Relaxed structures: P41212 SiO2(001) on Pmc21 InGaN2(010) [wurtzite (10-10)]

3 cells of SiO2(001) on 4 of InGaN2(010), with [110] along [100]; the film is strained by +3.7% and −4.6% in the plane and −0.1% along its normal. The learned potential PET-MAD placed the film on the substrate, for up to three pairs of terminations. DFT then relaxed up to 6 Å on each side of the interface, with the rest of the substrate held and the rest of the film rigid, and the same atoms of each slab alone.

The strained slab of P41212 SiO2(001) alone (66 O and 33 Si atoms), relaxed in r2SCAN+rVV10:
99
Lattice="-6.6822 0 0 -3.3411 -10.8993 0 0 0 33.6" pbc="T T F"
O -8.864 -7.501 7.24
Si -2.393 -6.98 8.644
O -4.515 -1.893 8.683
O -7.953 -5.682 9.041
O -3.785 -6.213 9.123
O -7.312 -10.078 9.197
Si -3.665 -0.745 9.181
O -7.467 -2.967 9.264
Si -7.052 -4.49 9.37
O -8.881 -8.023 9.944
O -2.278 -0.94 9.975
O -5.668 -4.683 10.055
Si -7.74 -9.041 10.384
Si -4.298 -5.495 10.431
Si -1.067 -1.873 10.463
O -6.49 -8.136 10.874
O -6.553 -0.894 10.884
O -3.283 -4.359 10.98
O -8.144 -10.021 11.635
O -4.64 -6.462 11.68
O -1.389 -2.778 11.768
Si -5.619 -7.661 12.133
Si -5.667 -0.383 12.144
Si -2.341 -4.002 12.23
O -4.753 -8.931 12.612
O -8.123 -5.285 12.603
O -4.739 -1.641 12.6
O -9.863 -10.826 13.436
O -6.502 -7.142 13.398
O -3.15 -3.541 13.535
Si -4.391 -9.843 13.877
Si -7.732 -6.21 13.877
Si -4.391 -2.577 13.877
O -5.605 -10.808 14.316
O -2.264 -7.175 14.316
O -5.605 -3.542 14.316
O -4.028 -8.906 15.14
O -7.369 -5.273 15.14
O -4.028 -1.64 15.14
Si -3.139 -7.638 15.59
Si -6.48 -4.005 15.59
Si -3.139 -0.372 15.59
O -7.383 -10.01 16.035
O -4.042 -6.377 16.035
O -7.383 -2.744 16.035
O -8.949 -8.097 16.869
O -5.608 -4.464 16.869
O -2.267 -0.831 16.869
Si -7.741 -9.075 17.302
Si -4.4 -5.441 17.302
Si -1.059 -1.808 17.302
O -6.525 -8.11 17.739
O -3.184 -4.477 17.739
O -6.525 -0.844 17.739
O -8.104 -10.012 18.564
O -4.763 -6.379 18.564
O -1.422 -2.746 18.564
Si -5.652 -7.647 19.014
Si -2.311 -4.014 19.014
Si -5.652 -0.381 19.014
O -4.751 -8.909 19.46
O -8.092 -5.276 19.46
O -4.751 -1.643 19.46
O -9.864 -10.821 20.293
O -6.523 -7.188 20.293
O -3.182 -3.554 20.293
Si -4.391 -9.843 20.727
Si -7.732 -6.21 20.727
Si -4.391 -2.577 20.727
O -5.605 -10.808 21.166
O -2.264 -7.175 21.166
O -5.605 -3.542 21.166
O -4.024 -8.918 21.999
O -7.365 -5.284 21.999
O -4.024 -1.651 21.999
Si -3.138 -7.641 22.436
Si -6.479 -4.008 22.436
Si -3.138 -0.375 22.436
O -7.418 -10.039 22.885
O -4.077 -6.406 22.885
O -7.418 -2.773 22.885
O -8.941 -8.083 23.719
O -5.599 -4.449 23.719
O -2.258 -0.816 23.719
Si -7.759 -9.088 24.152
Si -4.418 -5.455 24.152
Si -1.076 -1.822 24.152
O -6.498 -8.161 24.553
O -3.156 -4.528 24.553
O -6.498 -0.895 24.553
O -8.155 -10.041 25.401
O -4.814 -6.408 25.401
O -1.473 -2.775 25.401
Si -5.292 -7.928 25.589
Si -1.951 -4.295 25.589
Si -5.292 -0.662 25.589
O -4.649 -9.003 26.434
O -7.99 -5.37 26.434
O -4.649 -1.736 26.434

The interface (32 Ga, 32 In, 64 N, 66 O and 33 Si atoms), relaxed in r2SCAN+rVV10:
227
Lattice="-6.6822 0 0 -3.3411 -10.8993 0 0 0 56" pbc="T T F"
N -6.681 -7.681 7.492
N -3.34 -7.681 7.492
N -6.681 -2.232 7.492
N -3.34 -2.232 7.492
In -6.683 -5.652 7.718
In -3.342 -5.652 7.718
In -6.683 -0.203 7.718
In -3.342 -0.203 7.718
Ga -8.351 -8.185 8.331
Ga -5.01 -8.185 8.331
Ga -5.01 -2.736 8.331
Ga -1.669 -2.736 8.331
N -8.354 -10.123 8.533
N -5.013 -10.123 8.533
N -5.013 -4.673 8.533
N -1.672 -4.673 8.533
N -8.353 -7.396 10.184
N -5.012 -7.396 10.184
N -5.012 -1.946 10.184
N -1.671 -1.946 10.184
Ga -8.353 -5.466 10.356
Ga -5.012 -5.466 10.356
Ga -5.011 -0.017 10.356
Ga -1.67 -0.017 10.356
N -6.682 -10.333 11.208
N -3.341 -10.333 11.208
N -6.682 -4.883 11.208
N -3.341 -4.883 11.208
In -6.682 -8.159 11.253
In -3.341 -8.159 11.253
In -6.682 -2.709 11.253
In -3.341 -2.709 11.253
In -6.682 -5.451 13.29
In -3.341 -5.451 13.29
In -3.341 -0.001 13.29
In 0 -0.001 13.29
N -6.682 -7.621 13.355
N -3.341 -7.621 13.355
N -6.682 -2.172 13.355
N -3.341 -2.172 13.355
Ga -8.353 -8.182 14.264
Ga -5.012 -8.182 14.264
Ga -5.012 -2.732 14.264
Ga -1.671 -2.732 14.264
N -8.353 -10.126 14.363
N -5.012 -10.126 14.363
N -5.012 -4.676 14.363
N -1.671 -4.676 14.363
N -8.353 -7.401 16.041
N -5.012 -7.401 16.041
N -5.012 -1.951 16.041
N -1.671 -1.951 16.041
Ga -8.353 -5.457 16.14
Ga -5.012 -5.457 16.14
Ga -5.012 -0.007 16.14
Ga -1.671 -0.007 16.14
N -6.682 -10.346 17.049
N -3.341 -10.346 17.049
N -6.682 -4.896 17.049
N -3.341 -4.896 17.049
In -6.682 -8.176 17.114
In -3.341 -8.176 17.114
In -6.682 -2.726 17.114
In -3.341 -2.726 17.114
In -6.682 -5.451 19.138
In -3.341 -5.451 19.138
In -3.341 -0.001 19.138
In 0 -0.001 19.138
N -6.682 -7.621 19.204
N -3.341 -7.621 19.204
N -6.682 -2.172 19.204
N -3.341 -2.172 19.204
Ga -8.353 -8.182 20.113
Ga -5.012 -8.182 20.113
Ga -5.012 -2.732 20.113
Ga -1.671 -2.732 20.113
N -8.353 -10.126 20.212
N -5.012 -10.126 20.212
N -5.012 -4.676 20.212
N -1.671 -4.676 20.212
N -8.353 -7.401 21.889
N -5.012 -7.401 21.889
N -5.012 -1.951 21.889
N -1.671 -1.951 21.889
Ga -8.353 -5.457 21.988
Ga -5.012 -5.457 21.988
Ga -5.012 -0.007 21.988
Ga -1.671 -0.007 21.988
N -6.682 -10.346 22.897
N -3.341 -10.346 22.897
N -6.682 -4.896 22.897
N -3.341 -4.896 22.897
In -6.682 -8.176 22.963
In -3.341 -8.176 22.963
In -6.682 -2.726 22.963
In -3.341 -2.726 22.963
In -6.679 -0.06 24.936
N -6.695 -7.597 25.035
N -3.333 -7.569 25.005
In -6.693 -5.411 25.032
In -3.35 -5.403 25.009
In -3.335 -0.008 24.995
N -6.66 -2.215 25.058
N -3.344 -2.177 25.088
Ga -8.386 -8.166 25.891
Ga -4.985 -8.151 25.858
N -8.391 -10.109 25.998
N -4.964 -10.081 25.979
Ga -5.005 -2.755 26.042
Ga -1.659 -2.743 25.991
N -5.004 -4.688 26.133
N -1.701 -4.681 26.135
N -5.034 -7.424 27.631
Ga -4.904 -10.836 27.743
N -8.351 -7.437 27.691
N -1.513 -1.857 27.686
Ga -8.415 -10.891 27.752
N -5.103 -1.95 27.831
Ga -5.106 -5.478 27.947
Ga -8.328 -5.477 27.952
N -6.669 -10.575 28.541
In -6.669 -8.422 28.483
N -3.316 -10.254 28.841
In -3.378 -7.912 28.786
N -6.713 -4.974 28.799
In -6.775 -2.922 28.882
In -3.266 -1.878 28.89
N -3.404 -5.313 29.001
O -2.167 -3.137 30.202
O -6.265 -8.169 30.436
Si -3.293 -4.312 30.405
Si -9.814 -10.63 30.529
O -4.624 -3.304 30.739
O -8.555 -9.731 31.006
O -6.142 -1.324 30.967
O -4.531 -10.263 31.258
Si -7.474 -8.565 31.381
O -8.43 -7.255 31.48
O -3.162 -5.125 31.808
Si -5.146 -2.286 31.918
Si -1.995 -6.006 32.469
Si -5.17 -9.622 32.607
O -4.053 -1.274 32.581
O -6.709 -9.093 32.705
O -7.412 -5.056 32.72
O -4.208 -8.385 32.978
O -5.752 -3.168 33.145
O -5.25 -10.851 33.659
O -2.392 -6.681 33.882
Si -6.493 -4.431 33.889
Si -3.182 -0.923 33.929
Si -3.216 -8.031 34.195
O -5.562 -5.668 34.433
O -2.498 -2.291 34.394
O -9.014 -9.342 34.458
O -4.08 -0.335 35.142
O -7.321 -3.878 35.177
O -4.064 -7.696 35.507
Si -8.621 -10.302 35.696
Si -5.279 -6.669 35.696
Si -1.938 -3.036 35.696
O -6.494 -7.634 36.135
O -3.152 -4.001 36.135
O -6.494 -0.368 36.135
O -8.258 -9.365 36.959
O -4.917 -5.732 36.959
O -1.575 -2.099 36.959
Si -7.369 -8.097 37.409
Si -4.028 -4.464 37.409
Si -0.687 -0.83 37.409
O -4.931 -10.469 37.855
O -8.272 -6.836 37.855
O -4.931 -3.203 37.855
O -6.497 -8.556 38.688
O -3.156 -4.923 38.688
O -6.497 -1.29 38.688
Si -5.289 -9.533 39.121
Si -1.948 -5.9 39.121
Si -5.289 -2.267 39.121
O -4.073 -8.569 39.558
O -7.414 -4.936 39.558
O -4.073 -1.303 39.558
O -5.652 -10.471 40.384
O -2.311 -6.838 40.384
O -5.652 -3.205 40.384
Si -3.2 -8.106 40.834
Si -6.541 -4.473 40.834
Si -3.2 -0.84 40.834
O -8.981 -9.368 41.279
O -5.64 -5.735 41.279
O -2.299 -2.102 41.279
O -4.071 -7.646 42.113
O -7.412 -4.013 42.113
O -4.071 -0.38 42.113
Si -8.621 -10.302 42.546
Si -5.279 -6.669 42.546
Si -1.938 -3.036 42.546
O -6.494 -7.634 42.985
O -3.152 -4.001 42.985
O -6.494 -0.368 42.985
O -8.226 -9.397 43.825
O -4.885 -5.764 43.825
O -1.544 -2.131 43.825
Si -7.345 -8.12 44.267
Si -4.003 -4.486 44.267
Si -0.662 -0.853 44.267
O -4.943 -10.543 44.763
O -8.284 -6.91 44.763
O -4.943 -3.277 44.763
O -6.407 -8.533 45.509
O -3.065 -4.9 45.509
O -6.407 -1.267 45.509
Si -5.293 -9.59 46.011
Si -1.952 -5.957 46.011
Si -5.293 -2.324 46.011
O -3.984 -8.769 46.499
O -7.326 -5.136 46.499
O -3.984 -1.503 46.499
O -5.876 -10.433 47.261
O -2.534 -6.8 47.261
O -5.876 -3.166 47.261
Si -3.917 -7.549 47.56
Si -7.258 -3.915 47.56
Si -3.917 -0.282 47.56
O -8.377 -10.762 48.483
O -5.036 -7.129 48.483
O -1.694 -3.496 48.483

The strained slab of P41212 SiO2(001) alone (66 O and 33 Si atoms), relaxed in r2SCAN+rVV10:
99
Lattice="-6.6822 0 0 -3.3411 -10.8993 0 0 0 33.6" pbc="T T F"
O -6.62 -8.664 7.311
O -1.691 -3.089 8.315
Si -7.507 -8.533 8.535
O -8.805 -9.684 8.603
O -8.25 -7.113 8.93
Si -2.948 -3.729 8.865
O -4.4 -3.045 8.931
Si -9.892 -10.709 8.952
O -4.721 -10.311 9.062
O -6.289 -1.301 9.374
O -3.086 -5.127 9.64
O -6.813 -8.907 10.021
Si -8.549 -6.114 10.127
Si -5.159 -2.236 10.094
Si -5.383 -9.499 10.332
O -7.374 -5.103 10.593
O -4.266 -8.418 10.769
O -4.161 -1.153 10.753
O -5.722 -3.217 11.233
O -5.468 -10.57 11.548
O -2.289 -6.891 11.484
Si -6.54 -4.497 11.822
Si -3.233 -8.091 11.966
Si -3.173 -0.81 11.977
O -9.057 -9.419 12.333
O -2.368 -2.148 12.347
O -5.591 -5.694 12.366
O -7.395 -3.959 13.099
O -4.027 -7.622 13.288
O -4.009 -0.315 13.261
Si -8.616 -10.293 13.624
Si -5.275 -6.659 13.624
Si -1.934 -3.026 13.624
O -6.489 -7.625 14.063
O -3.148 -3.991 14.063
O -6.489 -0.358 14.063
O -8.253 -9.355 14.887
O -4.912 -5.722 14.887
O -1.571 -2.089 14.887
Si -7.364 -8.087 15.337
Si -4.023 -4.454 15.337
Si -0.682 -0.821 15.337
O -4.927 -10.459 15.783
O -8.268 -6.826 15.783
O -4.927 -3.193 15.783
O -6.493 -8.547 16.616
O -3.152 -4.913 16.616
O -6.493 -1.28 16.616
Si -5.285 -9.524 17.05
Si -1.943 -5.891 17.05
Si -5.285 -2.258 17.05
O -4.069 -8.56 17.486
O -7.41 -4.927 17.486
O -4.069 -1.294 17.486
O -5.647 -10.461 18.312
O -2.306 -6.828 18.312
O -5.647 -3.195 18.312
Si -3.196 -8.097 18.762
Si -6.537 -4.463 18.762
Si -3.196 -0.83 18.762
O -8.977 -9.359 19.208
O -5.636 -5.726 19.208
O -2.294 -2.092 19.208
O -4.067 -7.637 20.041
O -7.408 -4.004 20.041
O -4.067 -0.371 20.041
Si -8.616 -10.293 20.474
Si -5.275 -6.659 20.474
Si -1.934 -3.026 20.474
O -6.489 -7.625 20.913
O -3.148 -3.991 20.913
O -6.489 -0.358 20.913
O -8.222 -9.387 21.753
O -4.88 -5.754 21.753
O -1.539 -2.121 21.753
Si -7.34 -8.11 22.195
Si -3.999 -4.477 22.195
Si -0.658 -0.844 22.195
O -4.939 -10.534 22.691
O -8.28 -6.901 22.691
O -4.939 -3.268 22.691
O -6.402 -8.524 23.437
O -3.061 -4.891 23.437
O -6.402 -1.258 23.437
Si -5.289 -9.58 23.939
Si -1.948 -5.947 23.939
Si -5.289 -2.314 23.939
O -3.98 -8.76 24.427
O -7.321 -5.127 24.427
O -3.98 -1.494 24.427
O -5.871 -10.423 25.189
O -2.53 -6.79 25.189
O -5.871 -3.157 25.189
Si -3.913 -7.539 25.488
Si -7.254 -3.906 25.488
Si -3.913 -0.273 25.488
O -8.372 -10.753 26.412
O -5.031 -7.12 26.412
O -1.69 -3.486 26.412

The interface (32 Ga, 32 In, 64 N, 66 O and 33 Si atoms), relaxed in r2SCAN+rVV10:
227
Lattice="-6.6822 0 0 -3.3411 -10.8993 0 0 0 56" pbc="T T F"
N -8.353 -7.389 7.417
N -5.012 -7.389 7.417
N -5.012 -1.939 7.417
N -1.671 -1.939 7.417
Ga -8.356 -5.623 7.783
Ga -5.015 -5.623 7.783
Ga -5.015 -0.173 7.783
Ga -1.673 -0.173 7.783
N -6.685 -10.305 8.366
N -3.344 -10.305 8.366
In -6.681 -8.155 8.365
In -3.34 -8.155 8.365
N -6.685 -4.855 8.366
N -3.344 -4.855 8.366
In -6.681 -2.706 8.365
In -3.34 -2.706 8.365
N -6.684 -7.638 10.528
N -3.343 -7.638 10.528
In -6.685 -5.479 10.518
In -3.344 -5.479 10.518
N -6.684 -2.188 10.528
N -3.343 -2.188 10.528
In -6.685 -0.029 10.518
In -3.344 -0.029 10.518
Ga -8.354 -8.171 11.43
Ga -5.013 -8.171 11.43
Ga -5.013 -2.722 11.43
Ga -1.671 -2.722 11.43
N -8.355 -10.119 11.541
N -5.014 -10.119 11.541
N -5.014 -4.67 11.541
N -1.673 -4.67 11.541
N -8.353 -7.401 13.219
N -5.012 -7.401 13.219
N -5.012 -1.951 13.219
N -1.671 -1.951 13.219
Ga -8.353 -5.457 13.318
Ga -5.012 -5.457 13.318
Ga -5.012 -0.007 13.318
Ga -1.671 -0.007 13.318
N -6.682 -10.346 14.227
N -3.341 -10.346 14.227
N -6.682 -4.896 14.227
N -3.341 -4.896 14.227
In -6.682 -8.176 14.293
In -3.341 -8.176 14.293
In -6.682 -2.726 14.293
In -3.341 -2.726 14.293
In -6.682 -5.451 16.317
In -3.341 -5.451 16.317
In -3.341 -0.001 16.317
In 0 -0.001 16.317
N -6.682 -7.621 16.382
N -3.341 -7.621 16.382
N -6.682 -2.172 16.382
N -3.341 -2.172 16.382
Ga -8.353 -8.182 17.291
Ga -5.012 -8.182 17.291
Ga -5.012 -2.732 17.291
Ga -1.671 -2.732 17.291
N -8.353 -10.126 17.39
N -5.012 -10.126 17.39
N -5.012 -4.676 17.39
N -1.671 -4.676 17.39
N -8.353 -7.401 19.068
N -5.012 -7.401 19.068
N -5.012 -1.951 19.068
N -1.671 -1.951 19.068
Ga -8.353 -5.457 19.167
Ga -5.012 -5.457 19.167
Ga -5.012 -0.007 19.167
Ga -1.671 -0.007 19.167
N -6.682 -10.346 20.076
N -3.341 -10.346 20.076
In -6.682 -8.176 20.142
In -3.341 -8.176 20.142
N -6.682 -4.896 20.076
N -3.341 -4.896 20.076
In -6.682 -2.726 20.142
In -3.341 -2.726 20.142
N -6.682 -7.621 22.231
N -3.341 -7.621 22.231
In -6.682 -5.451 22.165
In -3.341 -5.451 22.165
N -6.682 -2.172 22.231
N -3.341 -2.172 22.231
In -3.341 -0.001 22.165
In 0 -0.001 22.165
Ga -8.353 -8.182 23.14
Ga -5.012 -8.182 23.14
Ga -5.012 -2.732 23.14
Ga -1.671 -2.732 23.14
N -8.353 -10.126 23.239
N -5.012 -10.126 23.239
N -5.012 -4.676 23.239
N -1.671 -4.676 23.239
N -8.342 -7.371 24.899
N -4.963 -7.373 24.87
N -1.686 -1.958 24.917
N -5.058 -1.948 24.91
Ga -5.023 -5.441 25.042
Ga -5.013 -0.007 25.017
Ga -1.658 -0.014 25.009
Ga -1.671 -5.428 25.063
In -6.642 -8.225 25.817
N -6.657 -10.376 25.901
N -3.348 -10.296 25.906
In -3.377 -2.763 25.932
In -3.317 -8.116 25.977
N -6.671 -4.9 25.996
N -3.376 -4.928 26.008
In -6.721 -2.747 25.996
N -6.473 -7.628 27.822
In -9.886 -10.845 28.001
N -3.497 -2.153 27.987
In -3.318 -0.008 28.029
N -3.256 -7.539 28.145
N -6.791 -2.068 28.087
In -6.762 -5.483 28.173
In -3.358 -5.36 28.228
Ga -4.927 -8.292 28.667
Ga -8.164 -8.252 28.806
Ga -5.138 -2.677 28.774
N -8.266 -10.074 29.009
N -1.686 -4.501 29.041
Ga -1.82 -2.663 28.973
N -4.889 -10.124 29.134
N -5.117 -4.515 29.359
O -7.368 -7.144 30.041
O -2.339 -1.475 30.344
Si -1.738 -0.025 30.697
Si -5.479 -4.257 31.041
O -5.863 -2.611 31.086
O -5.971 -9.805 31.481
Si -7.608 -6.527 31.47
O -2.455 -6.046 31.609
O -6.584 -5.266 31.652
O -0.453 -0.367 31.664
O -4.27 -4.287 32.099
Si -6.181 -1.507 32.315
O -7.396 -7.726 32.549
Si -6.222 -8.825 32.739
Si -3.035 -5.065 32.741
O -4.954 -0.628 32.907
O -4.918 -7.904 33.023
O -1.95 -3.991 33.204
O -6.681 -2.415 33.577
O -6.581 -9.776 33.984
O -3.397 -5.972 34.018
Si -4.17 -7.342 34.341
Si -7.518 -3.612 34.301
Si -4.207 -0.142 34.266
O -3.322 -1.405 34.72
O -3.209 -8.551 34.774
O -6.629 -4.905 34.752
O -8.479 -10.583 35.505
O -5.126 -6.95 35.579
O -1.585 -3.1 35.639
Si -2.922 -9.531 36.011
Si -6.263 -5.897 36.011
Si -2.922 -2.264 36.011
O -4.137 -10.496 36.45
O -7.478 -6.863 36.45
O -4.137 -3.23 36.45
O -9.242 -8.594 37.274
O -5.901 -4.96 37.274
O -2.56 -1.327 37.274
Si -8.353 -7.325 37.724
Si -5.012 -3.692 37.724
Si -1.671 -0.059 37.724
O -5.915 -9.698 38.17
O -2.574 -6.064 38.17
O -5.915 -2.431 38.17
O -7.481 -7.785 39.003
O -4.14 -4.152 39.003
O -0.799 -0.518 39.003
Si -6.273 -8.762 39.436
Si -2.932 -5.129 39.436
Si -6.273 -1.496 39.436
O -5.057 -7.798 39.873
O -1.716 -4.165 39.873
O -5.057 -0.532 39.873
O -6.636 -9.7 40.699
O -3.295 -6.067 40.699
O -6.636 -2.433 40.699
Si -4.184 -7.335 41.148
Si -7.525 -3.701 41.148
Si -4.184 -0.068 41.148
O -3.283 -8.597 41.594
O -6.624 -4.964 41.594
O -3.283 -1.331 41.594
O -8.396 -10.508 42.428
O -5.055 -6.875 42.428
O -1.714 -3.242 42.428
Si -2.922 -9.531 42.861
Si -6.263 -5.897 42.861
Si -2.922 -2.264 42.861
O -4.137 -10.496 43.3
O -7.478 -6.863 43.3
O -4.137 -3.23 43.3
O -9.238 -8.605 44.134
O -5.897 -4.972 44.134
O -2.556 -1.339 44.134
Si -8.352 -7.329 44.57
Si -5.011 -3.696 44.57
Si -1.67 -0.063 44.57
O -5.95 -9.727 45.019
O -2.608 -6.094 45.019
O -5.95 -2.461 45.019
O -7.472 -7.77 45.854
O -4.131 -4.137 45.854
O -0.79 -0.504 45.854
Si -6.29 -8.776 46.286
Si -2.949 -5.143 46.286
Si -6.29 -1.51 46.286
O -5.029 -7.849 46.687
O -1.688 -4.216 46.687
O -5.029 -0.583 46.687
O -6.687 -9.729 47.535
O -3.346 -6.095 47.535
O -6.687 -2.462 47.535
Si -3.824 -7.616 47.723
Si -7.165 -3.983 47.723
Si -3.824 -0.35 47.723
O -3.181 -8.69 48.569
O -6.522 -5.057 48.569
O -3.181 -1.424 48.569
